Relaxed structures from a DFT study of the gas-phase oxidative addition Co(CH2CHCH2)(CO)2 + SiH2Cl2 → Co(CH2CHCH2)(SiH2Cl)Cl(CO)2

They can include metastable forms and fragments. Learned potentials proposed many of the starting structures.

A free molecule (5 C, 2 Cl, 1 Co, 7 H, 2 O and 1 Si atoms, singlet), relaxed in ωB97X-D3(BJ):
18
pbc="F F F"
Co -0.24 -0.399 0.076
C -0.468 0.274 2.153
H -1.422 0.782 2
H -0.397 -0.405 3.006
C 0.695 0.731 1.548
H 1.652 0.327 1.9
C 0.666 1.405 0.283
H 1.624 1.625 -0.196
H -0.126 2.131 0.088
C -1.249 -1.904 0.256
O -1.914 -2.815 0.351
C 1.255 -1.306 -0.205
O 2.206 -1.914 -0.326
Cl -2.206 0.574 -0.511
Si -0.22 0.169 -2.112
H -1.105 -0.721 -2.891
H -0.41 1.6 -2.402
Cl 1.659 -0.154 -3.019

The reactants' complex (5 C, 2 Cl, 1 Co, 7 H, 2 O and 1 Si atoms, singlet), relaxed in ωB97X-D3(BJ):
18
pbc="F F F"
Co 0.487 0.295 0.239
C 0.092 0.301 -1.798
H 0.4 1.286 -2.158
H 0.413 -0.547 -2.41
C -1.078 0.167 -1.018
H -1.624 -0.781 -0.999
C -1.357 1.179 -0.07
H -2.143 1.008 0.668
H -1.18 2.225 -0.334
C 1.972 -0.638 -0.028
O 2.931 -1.212 -0.242
C 1.231 1.946 0.506
O 1.682 2.96 0.749
Cl -0.287 -3.094 -0.226
Si -0.226 -1.572 1.203
H 0.254 0.154 1.717
H 0.589 -2.187 2.27
Cl -2.157 -1.491 1.932
